Relaxed structures: F-43m GaP(110) on F-43m BP(110)

2 cells of GaP(110) on 3 of BP(110), with [001] along [1-1-2]; the film is strained by +2.0% and +2.0% in the plane and −0.8% along its normal. The learned potential PET-MAD placed the film on the substrate, for up to three pairs of terminations. DFT then relaxed up to 6 Å on each side of the interface, with the rest of the substrate held and the rest of the film rigid, and the same atoms of each slab alone.

The strained slab of F-43m GaP(110) alone (20 Ga and 20 P atoms), relaxed in r2SCAN+rVV10:
40
Lattice="3.201 4.527 0 -6.4021 4.527 0 0 0 30.72" pbc="T T F"
P -0.429 4.851 6.622
P -3.631 7.114 6.622
Ga 1.822 4.639 7.206
Ga -1.38 6.902 7.206
Ga -1.158 3.813 8.632
Ga -4.361 6.077 8.632
P -0.345 1.57 8.702
P -3.545 3.835 8.703
P -0.36 4.946 10.588
Ga 2.036 4.937 10.619
P -3.56 7.208 10.588
Ga -1.165 7.201 10.62
P -0.346 1.568 12.503
P -3.547 3.831 12.503
Ga -1.158 3.817 12.503
Ga -4.359 6.08 12.503
Ga 2.043 4.949 14.408
P -0.346 4.963 14.408
P -3.547 7.226 14.408
Ga -1.158 7.212 14.408
P -0.346 1.568 16.313
P -3.547 3.831 16.313
Ga -1.158 3.817 16.313
Ga -4.359 6.08 16.313
Ga 2.043 4.949 18.218
P -0.346 4.963 18.218
P -3.547 7.226 18.218
Ga -1.158 7.212 18.218
P -0.359 1.549 20.133
P -3.56 3.813 20.133
Ga -1.165 3.805 20.101
Ga -4.366 6.069 20.101
P -0.345 4.966 22.02
P -3.546 7.229 22.02
Ga 2.042 4.945 22.088
Ga -1.159 7.208 22.088
Ga -1.381 3.507 23.515
Ga -4.582 5.77 23.515
P -0.431 1.454 24.099
P -3.632 3.718 24.099
